Relaxed point defects in Hg3ZnSe4 (I-42m)

Each is one defect in a periodic cell, named by the atoms that it adds and removes. Nearby atoms may have rearranged, and its site needn't be the most stable one. Unless it was free, the lattice is the bulk crystal's, which may come from another functional.

One Se vacancy (Hg18Se23Zn6, charge +2), relaxed in r2SCAN+rVV10:
47
Lattice="3.0088 -9.0263 -6.0037 3.0088 9.0263 -6.0037 9.0263 -3.0088 6.0037" pbc="T T T"
Hg 6.069 -3.081 -8.991
Se 4.616 -1.411 -7.505
Se 7.426 -4.683 -7.44
Se 10.542 -1.412 -7.369
Se 4.631 4.54 -7.389
Zn 5.98 -6.039 -6.012
Hg 8.976 -3.139 -6.016
Zn 5.664 -0.357 -5.664
Se 4.553 7.381 -4.651
Se 7.47 -7.366 -4.601
Se 10.64 -4.598 -4.575
Se 4.676 -4.538 -4.606
Se 13.391 -1.472 -4.648
Se 7.478 -1.431 -4.589
Se 10.65 1.375 -4.562
Se 4.602 1.46 -4.594
Se 7.391 4.611 -4.568
Hg 6.369 -9.342 -3.387
Hg 2.691 -5.661 -3.418
Hg 9.108 -6.047 -2.975
Hg 11.959 -2.965 -2.971
Hg 2.972 0.028 -3.03
Hg 8.967 0.062 -2.98
Hg 6.082 2.941 -2.961
Hg 6.016 -2.949 -2.927
Hg 12.066 3.005 -2.937
Hg 8.997 6.035 -2.938
Se 7.692 -4.375 -1.463
Se 10.472 -7.644 -1.415
Se 10.39 -1.572 -1.423
Se 4.403 -1.546 -1.417
Se 1.591 1.626 -1.446
Se 7.648 1.616 -1.352
Se 10.438 4.421 -1.421
Zn 9.02 -9.016 -0.055
Hg 12.031 -5.983 -0.052
Zn 3.034 -3.006 -0.055
Zn 9.05 -2.987 0.027
Hg 6.049 -0.008 -0.003
Hg 11.944 -0.013 -0.017
Zn 9.065 3.044 0.04
Hg 6.388 -5.655 0.381
Se 10.432 -4.442 1.422
Se 7.584 -1.632 1.431
Se 10.446 1.609 1.43
Hg 9.007 -0.011 2.94
Hg 9.049 -2.979 5.906

One Se vacancy (Hg18Se23Zn6, charge -2), loosely relaxed in r2SCAN+rVV10:
47
Lattice="3.0088 -9.0263 -6.0037 3.0088 9.0263 -6.0037 9.0263 -3.0088 6.0037" pbc="T T T"
Hg 6.018 -0.053 -11.856
Hg 6.099 -2.802 -9.095
Hg 6.035 1.771 -7.87
Se 10.629 -1.383 -7.586
Se 7.384 -4.599 -7.504
Se 4.399 -1.56 -7.435
Se 4.808 4.567 -7.433
Hg 9.015 -2.957 -6.196
Zn 5.693 -0.016 -6.073
Zn 5.965 -5.924 -5.986
Zn 12.014 -0.139 -5.983
Hg 3.047 -3.319 -5.889
Zn 5.992 6.067 -5.917
Se 7.405 -1.237 -4.782
Se 7.546 4.47 -4.776
Se 10.604 -4.534 -4.675
Se 10.63 1.433 -4.664
Se 7.42 -7.395 -4.638
Se 13.614 -1.27 -4.502
Se 4.477 1.444 -4.545
Se 4.499 -4.848 -4.359
Se 4.851 7.675 -4.382
Hg 6.028 -2.978 -3.34
Hg 8.966 -5.905 -3.066
Hg 12.082 -2.926 -3.144
Hg 6.067 3.039 -3.094
Hg 9.037 0.079 -3.034
Hg 2.937 -0.014 -2.919
Hg 5.986 -8.23 -2.397
Se 7.622 -4.235 -1.525
Se 4.439 -1.663 -1.476
Se 10.483 -1.542 -1.459
Se 10.31 -7.603 -1.44
Se 1.546 1.632 -1.387
Se 7.592 1.618 -1.404
Se 10.544 4.392 -1.439
Hg 5.976 -6.231 -0.529
Hg 12.043 0.173 -0.079
Zn 9.099 -2.987 -0.038
Hg 5.932 -0.035 -0.023
Zn 9.055 3.053 -0.026
Se 10.486 -4.45 1.365
Se 7.65 -1.581 1.372
Se 10.433 1.669 1.45
Hg 6.065 -3.119 2.914
Hg 9.186 -6.162 2.965
Hg 8.978 0.051 3.033

One Se vacancy (Hg18Se23Zn6, charge -1, atomic moments summing to 0.7 μB), relaxed in r2SCAN+rVV10:
47
Lattice="3.0088 -9.0263 -6.0037 3.0088 9.0263 -6.0037 9.0263 -3.0088 6.0037" pbc="T T T"
Hg 5.997 -0.044 -11.902
Hg 6.152 -2.949 -9.112
Hg 8.592 0.596 -8.59
Hg 6.525 2.512 -8.62
Se 10.489 -1.23 -7.585
Se 7.445 -4.613 -7.461
Se 4.565 -1.449 -7.487
Se 4.824 4.469 -7.516
Hg 8.743 2.616 -6.456
Hg 9.09 -2.964 -6.161
Zn 6.045 -5.983 -5.974
Zn 11.993 -0.055 -6.01
Zn 6.016 5.998 -5.972
Zn 5.653 -0.317 -5.702
Se 10.584 1.445 -4.672
Se 7.532 4.515 -4.725
Se 10.653 -4.54 -4.634
Se 7.48 -1.38 -4.608
Se 4.582 1.468 -4.565
Se 7.377 -7.437 -4.529
Se 4.568 -4.663 -4.539
Se 13.551 -1.288 -4.545
Se 4.783 7.573 -4.499
Hg 9.006 -5.925 -3.06
Hg 6.073 -3.061 -3.051
Hg 12.064 -2.872 -3.088
Hg 2.955 0.02 -2.954
Hg 9.084 0.105 -2.984
Hg 12.092 2.877 -3.018
Hg 6.149 3.07 -3.025
Hg 8.956 6.02 -3.039
Se 10.376 -7.618 -1.459
Se 10.485 4.435 -1.476
Se 7.592 -4.438 -1.382
Se 4.422 -1.627 -1.45
Se 10.428 -1.595 -1.419
Se 1.581 1.625 -1.377
Se 7.603 1.596 -1.357
Hg 12.052 0.083 -0.131
Hg 12.006 -6.111 0.002
Zn 9.006 -3.019 0.005
Hg 5.923 -0.018 0.035
Zn 9.073 3.059 -0.026
Se 10.443 -4.431 1.415
Se 7.616 -1.579 1.42
Se 10.477 1.632 1.399
Hg 9.044 0.027 3.007

One Hg vacancy (Hg17Se24Zn6, charge -2), relaxed in r2SCAN+rVV10:
47
Lattice="3.0088 -9.0263 -6.0037 3.0088 9.0263 -6.0037 9.0263 -3.0088 6.0037" pbc="T T T"
Hg 6.146 -2.921 -9.158
Hg 8.93 -0.168 -9.129
Hg 5.86 2.914 -9.134
Se 4.614 -1.422 -7.469
Se 10.645 -1.364 -7.454
Se 7.41 1.391 -7.48
Se 7.408 -4.582 -7.448
Se 4.651 4.599 -7.444
Zn 5.974 -6.043 -6.085
Hg 9.079 -3.001 -6.048
Zn 6.002 0 -6.031
Hg 8.995 2.972 -6.047
Zn 12.088 -0.027 -5.923
Zn 5.987 6.051 -5.928
Se 13.597 -1.569 -4.837
Se 4.454 7.571 -4.844
Se 7.394 -7.421 -4.587
Se 4.603 -4.622 -4.592
Se 10.636 -4.607 -4.581
Se 7.429 -1.417 -4.602
Se 4.57 1.381 -4.58
Se 10.651 1.44 -4.56
Se 7.461 4.618 -4.562
Hg 12.157 -2.885 -3.123
Hg 9.034 -6.046 -3.021
Hg 5.983 -3.013 -3.003
Hg 9.041 -0.008 -3
Hg 6.002 2.996 -3.017
Hg 2.87 0.139 -2.892
Hg 11.9 3.112 -2.85
Hg 9.14 5.875 -2.865
Se 10.44 -7.631 -1.425
Se 7.625 -4.419 -1.415
Se 4.397 -1.597 -1.424
Se 10.46 -1.64 -1.427
Se 7.618 1.593 -1.402
Se 1.444 1.449 -1.165
Se 10.599 4.574 -1.148
Zn 9.074 3.05 -0.05
Hg 12.033 -6.007 -0.021
Zn 9.038 -3.023 0.045
Hg 5.995 -0.028 0.034
Hg 12.028 0.046 -0.024
Se 10.403 1.58 1.446
Se 10.441 -4.444 1.465
Se 7.622 -1.607 1.46
Hg 9.174 -0.114 3.114

One interstitial Se atom (Hg18Se25Zn6, charge -2), relaxed in r2SCAN+rVV10:
49
Lattice="3.0088 -9.0263 -6.0037 3.0088 9.0263 -6.0037 9.0263 -3.0088 6.0037" pbc="T T T"
Se 10.646 -1.423 -7.471
Se 7.32 1.347 -7.452
Se 7.161 -4.319 -7.43
Se 4.813 -1.429 -7.274
Se 4.796 4.407 -7.169
Zn 5.971 -6.002 -6.053
Hg 8.832 -2.73 -6.02
Zn 11.897 0.076 -5.955
Hg 8.895 2.776 -5.908
Zn 5.949 0.112 -5.839
Hg 2.934 2.303 -5.76
Se 4.537 -4.53 -4.751
Se 4.696 7.588 -4.815
Se 10.393 -4.442 -4.74
Se 7.374 -7.314 -4.555
Se 13.435 -1.336 -4.564
Se 7.523 4.693 -4.566
Se 7.42 -1.256 -4.382
Se 10.5 1.308 -4.448
Se 4.698 1.401 -4.225
Se 12.694 -6.574 -3.65
Hg 3.132 6.009 -3.58
Hg 12.365 -3.336 -3.202
Hg 2.93 -0.357 -3.177
Hg 3.088 -5.843 -3.051
Hg 6.096 -3.177 -3.1
Hg 6.046 -9.008 -2.983
Hg 9.192 -5.939 -2.936
Hg 5.975 3.547 -2.803
Hg 9.244 -0.447 -2.631
Hg 11.932 2.577 -2.533
Se 1.714 1.572 -1.591
Se 7.4 1.764 -1.598
Se 4.531 -1.635 -1.483
Se 10.368 -7.771 -1.441
Se 7.446 -4.619 -1.36
Se 10.55 -2.479 -1.419
Se 10.382 4.467 -1.347
Se 10.302 0.935 -0.648
Hg 11.856 -5.87 -0.308
Hg 11.935 -11.782 -0.216
Hg 5.852 0.249 -0.191
Zn 3.145 -2.991 -0.063
Zn 8.876 2.947 0.038
Zn 8.909 -3.306 0.113
Se 7.636 -1.498 1.21
Se 10.205 -4.783 1.587
Hg 9.316 -0.075 2.643
Hg 6.258 -2.917 2.927

One interstitial Hg atom (Hg19Se24Zn6, charge +2), relaxed in r2SCAN+rVV10:
49
Lattice="3.0088 -9.0263 -6.0037 3.0088 9.0263 -6.0037 9.0263 -3.0088 6.0037" pbc="T T T"
Hg 6.02 -2.984 -9.006
Hg 8.854 0.011 -8.849
Se 4.652 -1.353 -7.442
Se 10.66 -1.288 -7.409
Se 7.354 1.511 -7.363
Se 4.53 4.585 -7.374
Se 7.428 -4.514 -7.332
Hg 3.125 -2.954 -6.031
Hg 9.057 -2.875 -6.018
Zn 6.004 0.047 -5.988
Zn 5.978 5.926 -5.982
Hg 3.118 -8.938 -5.944
Zn 6.007 -5.888 -5.908
Se 10.684 -4.517 -4.669
Se 13.509 -1.385 -4.572
Se 7.462 -1.309 -4.579
Se 4.552 1.387 -4.581
Se 10.749 1.476 -4.636
Se 7.414 4.527 -4.592
Se 4.661 7.424 -4.567
Se 4.608 -4.513 -4.505
Se 7.351 -7.198 -4.3
Hg 6.395 -3.153 -3.105
Hg 2.994 -0.108 -3.078
Hg 9.218 0.018 -3.128
Hg 5.733 3.112 -3.056
Hg 2.966 -5.922 -2.992
Hg 12.085 -2.98 -3.023
Hg 9.433 -5.981 -2.943
Hg 12.025 3.049 -2.933
Hg 8.758 5.92 -2.881
Se 4.411 -1.858 -1.551
Se 7.825 1.885 -1.65
Se 10.612 -7.672 -1.388
Se 7.753 -4.52 -1.4
Se 10.424 -1.622 -1.44
Se 10.544 4.598 -1.427
Se 1.811 1.567 -1.348
Zn 9.138 -8.997 0.017
Hg 6.065 -6.036 -0.017
Zn 9.114 -3.078 0.011
Hg 11.97 -0.03 -0.004
Hg 7.572 0.07 -0.001
Zn 9.191 3.164 -0.023
Hg 4.595 -0.031 0.098
Se 10.464 -4.517 1.396
Se 10.442 1.63 1.423
Se 7.755 -1.794 1.616
Hg 9.248 -0.058 3.115

One interstitial Zn atom (Hg18Se24Zn7, charge +2), relaxed in r2SCAN+rVV10:
49
Lattice="3.0088 -9.0263 -6.0037 3.0088 9.0263 -6.0037 9.0263 -3.0088 6.0037" pbc="T T T"
Hg 8.906 0.021 -9.063
Hg 6.109 -2.894 -8.838
Se 7.452 -4.616 -7.368
Se 4.534 -1.393 -7.367
Se 10.592 -1.292 -7.44
Se 7.391 1.421 -7.407
Se 4.618 4.674 -7.414
Zn 6 -5.999 -5.964
Hg 9.061 -2.921 -6.042
Hg 14.982 -2.92 -5.959
Zn 6.006 0.015 -5.999
Hg 3.211 2.966 -6.04
Zn 6.027 6.027 -5.947
Se 4.606 -4.578 -4.582
Se 10.573 -4.568 -4.589
Se 7.379 -1.438 -4.609
Se 10.648 1.461 -4.574
Se 7.497 4.603 -4.614
Se 4.538 7.417 -4.609
Se 7.389 -7.369 -4.512
Se 13.442 -1.315 -4.54
Se 4.591 1.332 -4.515
Hg 8.956 0.058 -3.192
Hg 5.851 3.18 -3.176
Hg 12.168 -3.1 -3.139
Hg 9.032 -5.984 -2.97
Hg 3.044 -5.942 -2.96
Hg 6.041 -3.042 -2.987
Hg 2.95 -0.059 -2.93
Hg 8.846 5.938 -2.819
Se 10.407 -7.586 -1.395
Se 7.63 -4.396 -1.394
Se 4.409 -1.652 -1.421
Se 10.392 -1.533 -1.404
Se 1.628 1.585 -1.36
Se 7.61 1.598 -1.374
Se 10.453 4.46 -1.383
Hg 6.06 -6.064 -0.082
Zn 9.015 -8.992 0.021
Zn 9.028 -3.03 0.042
Hg 5.771 0.046 -0.002
Zn 8.993 0.026 0.001
Zn 9.036 3.093 0.045
Hg 11.984 -6.043 0.052
Se 10.429 -4.413 1.44
Se 7.597 -1.534 1.412
Se 10.436 1.562 1.416
Hg 9.007 -5.97 3.022
Hg 9.022 -0.016 3.181

Se in place of one Zn atom (Hg18Se25Zn5, charge +2), relaxed in r2SCAN+rVV10:
48
Lattice="3.0088 -9.0263 -6.0037 3.0088 9.0263 -6.0037 9.0263 -3.0088 6.0037" pbc="T T T"
Hg 6.125 -3.06 -9.085
Se 4.587 -1.451 -7.469
Se 7.484 1.493 -7.495
Se 7.405 -4.632 -7.41
Se 10.646 -1.414 -7.409
Se 4.618 4.633 -7.412
Hg 9.101 -3.092 -6.105
Zn 6.023 -6.055 -5.987
Se 6.036 0.015 -5.967
Zn 6.021 6.03 -5.982
Se 7.427 -7.434 -4.574
Se 4.625 -4.627 -4.595
Se 10.627 -4.643 -4.578
Se 13.465 -1.431 -4.624
Se 10.641 1.399 -4.592
Se 7.416 4.613 -4.579
Se 4.598 7.463 -4.621
Se 7.491 -1.55 -4.494
Se 4.517 1.5 -4.531
Hg 2.904 -5.948 -3.073
Hg 11.974 -2.947 -3.089
Hg 6.09 -9.113 -3.045
Hg 9.028 -6.046 -3.001
Hg 9.086 0.041 -2.97
Hg 12.021 3.02 -2.998
Hg 5.896 -3.092 -2.89
Hg 2.919 -0.08 -2.949
Hg 6.098 3.041 -2.931
Se 10.443 -7.625 -1.427
Se 7.637 -4.427 -1.434
Se 4.411 -1.574 -1.382
Se 10.435 -1.631 -1.41
Se 1.606 1.626 -1.437
Se 7.632 1.577 -1.394
Se 10.426 4.412 -1.424
Hg 11.932 0.099 -0.116
Zn 9.046 -9.019 -0.002
Zn 8.995 -3.009 0.008
Hg 6.025 0.011 0.028
Zn 9.047 3.007 0.009
Hg 11.98 -6.084 0.074
Hg 6.086 -5.945 0.09
Se 10.424 -4.424 1.397
Se 7.606 -1.604 1.413
Se 10.421 1.605 1.452
Hg 6.03 -3.013 2.992
Hg 8.996 -0.017 2.988
Hg 9.026 -3.002 5.912

Se in place of one Zn atom (Hg18Se25Zn5, charge +1, atomic moments summing to 0.7 μB), relaxed in r2SCAN+rVV10:
48
Lattice="3.0088 -9.0263 -6.0037 3.0088 9.0263 -6.0037 9.0263 -3.0088 6.0037" pbc="T T T"
Hg 9.069 -0.129 -9.074
Hg 5.826 3.077 -9.118
Hg 5.953 -2.957 -8.99
Se 7.556 1.594 -7.545
Se 7.36 -4.614 -7.422
Se 10.614 -1.436 -7.405
Se 4.61 4.642 -7.405
Se 4.617 -1.438 -7.328
Hg 9.114 -3.181 -6.1
Zn 6.017 -6.061 -5.991
Zn 11.995 -0.021 -5.971
Se 6.401 0.381 -5.708
Se 7.422 -7.463 -4.588
Se 4.581 -4.657 -4.607
Se 10.646 -4.673 -4.566
Se 13.393 -1.487 -4.604
Se 10.618 1.403 -4.561
Se 7.438 4.604 -4.582
Se 4.56 7.406 -4.606
Se 7.537 -1.641 -4.52
Se 4.458 1.592 -4.542
Hg 9.013 -6.067 -3.008
Hg 12.09 -3.131 -2.959
Hg 2.956 -0.072 -3.023
Hg 9.031 -0.052 -3.013
Hg 6.023 3.067 -2.951
Hg 5.869 -3.105 -2.937
Se 7.683 -4.371 -1.461
Se 7.631 1.588 -1.462
Se 10.39 -7.682 -1.42
Se 4.41 -1.573 -1.396
Se 10.469 -1.637 -1.444
Se 1.611 1.591 -1.441
Se 10.418 4.418 -1.413
Hg 11.995 -6.087 -0.069
Hg 11.874 0.124 -0.131
Zn 3.027 -2.999 0.028
Zn 9.056 -2.979 0.012
Hg 6.052 0.028 -0.019
Zn 9.024 2.981 -0.013
Hg 6.165 -5.895 0.054
Se 10.433 -4.458 1.38
Se 7.607 -1.603 1.396
Se 10.396 1.609 1.452
Hg 9.012 -5.984 3.012
Hg 6.032 -2.999 2.992
Hg 8.998 -0.035 3.001
Hg 9.033 -2.996 5.946

Hg in place of one Se atom (Hg19Se23Zn6, charge -2), loosely relaxed in r2SCAN+rVV10:
48
Lattice="3.0088 -9.0263 -6.0037 3.0088 9.0263 -6.0037 9.0263 -3.0088 6.0037" pbc="T T T"
Hg 6.096 -2.888 -8.973
Se 7.542 -4.6 -7.551
Se 10.316 -1.104 -7.595
Se 4.516 -1.442 -7.366
Se 4.945 4.373 -7.444
Hg 6.71 1.449 -6.956
Zn 6.142 -5.901 -6.05
Hg 9.034 -2.904 -6.134
Zn 11.913 -0.03 -6.086
Hg 3.199 2.956 -6.049
Zn 6.113 5.888 -5.864
Zn 5.59 -0.26 -5.514
Se 7.605 -7.372 -4.77
Se 13.326 -1.53 -4.788
Se 10.746 -4.459 -4.706
Se 4.704 -4.399 -4.711
Se 7.722 4.449 -4.729
Se 10.744 1.427 -4.551
Se 7.385 -1.508 -4.473
Se 4.77 7.462 -4.531
Se 4.346 1.341 -4.21
Hg 3.269 -6.304 -3.532
Hg 5.467 -8.047 -3.256
Hg 9.093 -5.845 -3.217
Hg 6.18 3.003 -3.223
Hg 9.045 0.066 -3.14
Hg 12.03 -2.866 -2.901
Hg 8.617 6.147 -2.946
Hg 6.064 -3.162 -2.777
Hg 12.212 2.769 -2.824
Hg 2.736 -0.014 -2.537
Se 10.403 4.376 -1.611
Se 10.328 -7.649 -1.546
Se 7.666 1.6 -1.431
Se 7.872 -4.389 -1.345
Se 4.441 -1.644 -1.299
Se 10.423 -1.512 -1.328
Se 1.406 1.724 -1.148
Hg 6.273 -6.546 -0.684
Hg 11.804 -6.059 -0.119
Zn 9.109 3.019 -0.054
Hg 6.229 -0.126 -0.028
Hg 11.94 5.645 0.072
Zn 9.15 -2.975 0.193
Se 10.568 1.657 1.374
Se 10.502 -4.457 1.582
Se 7.648 -1.652 1.581
Hg 9.169 0.078 2.939

Zn in place of one Se atom (Hg18Se23Zn7, charge +2), loosely relaxed in r2SCAN+rVV10:
48
Lattice="3.0088 -9.0263 -6.0037 3.0088 9.0263 -6.0037 9.0263 -3.0088 6.0037" pbc="T T T"
Hg 6.187 -3.25 -9.142
Zn 6.217 0.094 -8.541
Se 4.659 -1.378 -7.553
Se 4.901 4.401 -7.614
Se 10.369 -1.194 -7.541
Se 7.514 -4.653 -7.446
Hg 9.082 -3.009 -6.109
Zn 6.044 -5.947 -6.024
Zn 5.607 -0.372 -5.569
Se 4.561 7.485 -4.656
Se 7.466 -7.361 -4.608
Se 10.646 -4.553 -4.632
Se 7.497 -1.396 -4.591
Se 13.472 -1.271 -4.609
Se 10.645 1.381 -4.57
Se 4.543 1.506 -4.628
Se 7.342 4.624 -4.562
Se 4.698 -4.551 -4.522
Hg 11.87 -2.78 -3.134
Hg 5.765 -8.571 -3.048
Hg 9.094 -5.985 -3.024
Hg 6.112 2.84 -2.987
Hg 3.711 -6.432 -2.924
Hg 6.048 -2.867 -2.898
Hg 3.02 0.135 -2.93
Hg 8.982 0.074 -2.932
Hg 12.198 2.908 -2.933
Hg 8.851 6.173 -2.943
Se 10.402 4.397 -1.597
Se 10.446 -7.681 -1.521
Se 7.662 -4.392 -1.449
Se 4.388 -1.542 -1.382
Se 10.424 -1.547 -1.372
Se 1.577 1.612 -1.316
Se 7.607 1.575 -1.293
Hg 12.069 0.195 -0.228
Zn 8.953 -9.023 -0.124
Zn 2.962 -3.044 -0.086
Hg 11.819 6.004 -0.077
Zn 9.043 -3.005 0.015
Zn 9.075 3.092 -0.036
Hg 6.029 -0.089 0.106
Hg 11.685 -6.374 0.345
Hg 6.296 -5.7 0.379
Se 10.446 1.602 1.334
Se 10.483 -4.374 1.47
Se 7.629 -1.651 1.479
Hg 9.174 -0.069 2.945

Zn in place of one Se atom (Hg18Se23Zn7, charge -2), loosely relaxed in r2SCAN+rVV10:
48
Lattice="3.0088 -9.0263 -6.0037 3.0088 9.0263 -6.0037 9.0263 -3.0088 6.0037" pbc="T T T"
Hg 6.087 -2.885 -9.041
Se 10.326 -1.08 -7.634
Se 7.507 -4.54 -7.502
Se 4.91 4.351 -7.451
Se 4.599 -1.396 -7.382
Zn 6.858 1.383 -7.232
Hg 8.999 2.318 -6.323
Hg 9.079 -2.842 -6.131
Zn 11.923 -0.038 -6.11
Hg 3.116 2.985 -6.051
Zn 6.12 -5.913 -6.046
Zn 6.091 5.875 -5.9
Zn 5.811 -0.012 -5.685
Se 13.343 -1.533 -4.804
Se 7.607 -7.347 -4.733
Se 4.659 -4.471 -4.674
Se 10.669 -4.484 -4.668
Se 7.676 4.494 -4.67
Se 4.788 7.464 -4.558
Se 7.379 -1.472 -4.492
Se 10.796 1.355 -4.466
Se 4.42 1.403 -4.297
Hg 3.249 -6.347 -3.416
Hg 5.538 -8.04 -3.187
Hg 9.058 -5.837 -3.063
Hg 6.141 3.081 -3.114
Hg 9.059 0.002 -3.045
Hg 12.065 -2.924 -2.944
Hg 8.735 6.172 -2.927
Hg 6.122 -3.166 -2.835
Hg 12.235 2.861 -2.831
Hg 2.839 -0.006 -2.693
Se 10.398 4.396 -1.571
Se 10.363 -7.635 -1.509
Se 4.431 -1.68 -1.366
Se 7.642 1.59 -1.42
Se 10.421 -1.608 -1.334
Se 7.671 -4.54 -1.243
Se 1.475 1.685 -1.227
Hg 11.928 -6.007 -0.156
Hg 6.117 -0.118 -0.043
Zn 9.06 3.043 -0.033
Hg 12.004 5.728 0.039
Zn 9.046 -3.063 0.112
Se 10.519 1.653 1.379
Se 10.487 -4.461 1.522
Se 7.64 -1.636 1.521
Hg 9.109 0.056 2.97

Zn in place of one Se atom (Hg18Se23Zn7, charge -1, atomic moments summing to 0.6 μB), relaxed in r2SCAN+rVV10:
48
Lattice="3.0088 -9.0263 -6.0037 3.0088 9.0263 -6.0037 9.0263 -3.0088 6.0037" pbc="T T T"
Hg 6.065 -2.927 -9.012
Se 10.346 -1.057 -7.632
Se 7.501 -4.529 -7.461
Se 4.887 4.328 -7.521
Se 4.678 -1.312 -7.394
Zn 7.087 1.342 -7.213
Zn 6.112 -5.935 -6.055
Hg 9.152 -2.858 -6.14
Hg 3.072 3.02 -6.064
Zn 6.073 5.882 -6.022
Hg 8.837 2.507 -5.898
Zn 5.906 -0.102 -5.631
Se 13.365 -1.47 -4.765
Se 7.522 -7.379 -4.68
Se 4.666 -4.501 -4.672
Se 4.67 7.384 -4.675
Se 10.651 -4.531 -4.641
Se 7.575 4.634 -4.576
Se 7.454 -1.522 -4.463
Se 10.782 1.323 -4.457
Se 4.526 1.438 -4.408
Hg 5.407 -8.337 -3.359
Hg 3.3 -6.356 -3.352
Hg 9.006 -5.865 -3.036
Hg 12.04 -2.935 -2.982
Hg 9.067 -0.022 -2.964
Hg 6.127 3.091 -3.037
Hg 12.212 2.891 -2.878
Hg 8.857 6.236 -2.894
Hg 6.093 -3.165 -2.836
Hg 2.908 0.015 -2.839
Se 10.393 4.393 -1.577
Se 10.421 -7.582 -1.489
Se 4.422 -1.643 -1.409
Se 7.633 1.592 -1.403
Se 10.425 -1.653 -1.323
Se 1.536 1.663 -1.322
Se 7.568 -4.607 -1.227
Zn 8.955 -9.025 -0.136
Hg 12.016 -5.968 -0.098
Hg 6.065 -0.081 -0.015
Zn 9.062 3.043 -0.03
Hg 11.97 5.85 -0.034
Zn 8.993 -3.111 0.061
Se 10.506 1.646 1.38
Se 10.474 -4.455 1.485
Se 7.645 -1.622 1.471
Hg 9.078 0.053 2.965

One Zn vacancy (Hg48Se64Zn15, charge -2), relaxed in r2SCAN+rVV10:
127
Lattice="0 -12.035 -12.0073 -12.035 0 -12.0073 12.035 0 -12.0073" pbc="T T T"
Hg 2.94 -11.896 -32.945
Se 1.284 -10.748 -31.323
Hg 2.921 -9.118 -30.123
Hg -2.917 -9.107 -29.795
Se -1.234 -10.795 -28.769
Se 4.581 -10.65 -28.62
Se 1.391 -7.461 -28.618
Hg -2.898 -11.904 -27.105
Hg -0.128 -9.142 -27.095
Hg 5.963 -9.068 -27.042
Hg -5.997 -9.031 -27.015
Hg 2.971 -6.07 -27.042
Hg -2.997 -6.035 -27.014
Se 1.611 -10.436 -25.481
Se -4.412 -10.466 -25.448
Se 7.611 -10.433 -25.449
Se -1.562 -7.617 -25.445
Se 4.437 -7.601 -25.432
Se 1.604 -4.428 -25.449
Zn -3.003 -9.027 -24.063
Zn 3.008 -9.037 -24.061
Hg 6.026 -12.009 -23.963
Hg -6.011 -6.019 -23.958
Hg 0.033 -6.022 -23.965
Hg 6.024 -6.019 -23.946
Hg 0.005 -0.001 -23.82
Se -7.62 -10.429 -22.622
Se -1.596 -10.438 -22.631
Se 4.409 -10.415 -22.593
Se 10.411 -10.404 -22.553
Se -4.396 -7.635 -22.608
Se 1.631 -7.635 -22.594
Se 7.638 -7.634 -22.6
Se -1.601 -4.413 -22.622
Se 4.406 -4.405 -22.602
Se 1.637 -1.632 -22.553
Hg -3.001 -12.02 -21.018
Hg 6.069 -9.07 -20.972
Hg -6.03 -9.024 -21.011
Hg -0.014 -9.032 -21.022
Hg 9.069 -6.065 -20.97
Hg -9.023 -6.03 -21.007
Hg -3.005 -6.003 -21.01
Hg 2.97 -5.969 -20.973
Hg -6.002 -3.005 -21.015
Hg 5.969 -2.966 -20.976
Hg -11.886 -9.091 -20.946
Hg -0.133 -2.937 -20.941
Hg -2.927 -0.132 -20.935
Se 4.6 -7.44 -19.459
Se 7.443 -4.592 -19.459
Se -4.594 -10.612 -19.434
Se 1.428 -10.608 -19.433
Se 7.489 -10.629 -19.418
Se 10.636 -7.483 -19.422
Se -7.437 -7.441 -19.42
Se -1.417 -7.439 -19.433
Se -4.597 -4.598 -19.425
Se 1.408 -4.554 -19.42
Se 4.556 -1.405 -19.42
Se -1.279 -1.289 -19.309
Zn -6.043 -12.031 -18.051
Zn -12.024 -6.051 -18.051
Zn 6.025 -6.019 -18.081
Hg -2.919 -2.926 -18.125
Zn -5.977 -0.01 -18.052
Hg -3.02 -9.011 -17.952
Zn -6.014 -6.019 -18.025
Zn 0.001 -5.991 -18.05
Hg -9.006 -3.024 -17.952
Hg 3.029 -9.013 -17.948
Hg 9.018 -3.022 -17.948
Hg 2.933 -2.933 -17.79
Se 1.251 -1.246 -16.76
Se -1.394 -10.637 -16.601
Se 4.632 -10.648 -16.606
Se -4.622 -7.413 -16.573
Se 1.395 -7.415 -16.603
Se 7.424 -7.419 -16.623
Se -7.405 -4.625 -16.573
Se -1.385 -4.581 -16.615
Se 4.625 -4.621 -16.623
Se 10.652 -4.625 -16.605
Se -4.572 -1.395 -16.612
Se 7.415 -1.392 -16.603
Hg 0.123 -2.896 -15.097
Hg 2.906 -0.139 -15.089
Hg 3.005 -12.015 -14.995
Hg 0.015 -9.031 -14.99
Hg -2.969 -5.963 -15.035
Hg 3.003 -5.997 -15.006
Hg -5.965 -2.968 -15.03
Hg 6.004 -3.007 -15.005
Hg 12.02 -3.002 -14.991
Hg 9.034 -0.014 -14.994
Se -1.601 -1.6 -13.474
Se 1.577 -10.461 -13.402
Se -1.596 -7.602 -13.441
Se 4.437 -7.6 -13.446
Se -4.429 -4.432 -13.424
Se 1.572 -4.412 -13.442
Se 7.609 -4.435 -13.443
Se -7.603 -1.596 -13.441
Se 4.428 -1.569 -13.434
Se 10.465 -1.571 -13.402
Zn 3.02 -9.021 -12.056
Zn -2.995 -3 -12.054
Zn 3.016 -3.01 -12.056
Zn 9.028 -3.015 -12.055
Hg 0.007 -0.001 -12.072
Zn -2.99 -9.037 -12.033
Hg -0.02 -6.006 -11.964
Zn -9.032 -2.996 -12.034
Hg -6.007 -0.022 -11.96
Se 1.614 -7.619 -10.62
Se -1.621 -4.404 -10.585
Se 4.407 -4.405 -10.601
Se -4.399 -1.624 -10.587
Se 1.607 -1.603 -10.623
Se 7.635 -1.607 -10.612
Hg 0.016 -3.002 -9.013
Hg 3.003 -0.014 -9.011
Se 1.425 -4.595 -7.425
Se -1.42 -1.423 -7.426
Se 4.601 -1.422 -7.426
Zn 0.006 0 -6.042
Se 1.403 -1.4 -4.593
